Relaxed crystal structures

Th2CoC (Cmcm), relaxed in r2SCAN:
{"group": "Cmcm", "cell": {"a": 3.776, "b": 21.961, "c": 3.813}, "sites": [["Th", "4c", 0, 0.0713, 0.25], ["Th", "4c", 0, 0.3084, 0.25], ["Co", "4c", 0, 0.4575, 0.25], ["C", "4c", 0, 0.1903, 0.25]]}

TiNb2C (C2/m), relaxed in r2SCAN:
{"group": "C2/m", "cell": {"a": 5.254, "b": 3.152, "c": 7.824, "beta": 110.12}, "sites": [["Nb", "4i", 0.4225, 0, 0.672], ["Ti", "2a", 0, 0, 0], ["C", "2c", 0, 0, 0.5]]}
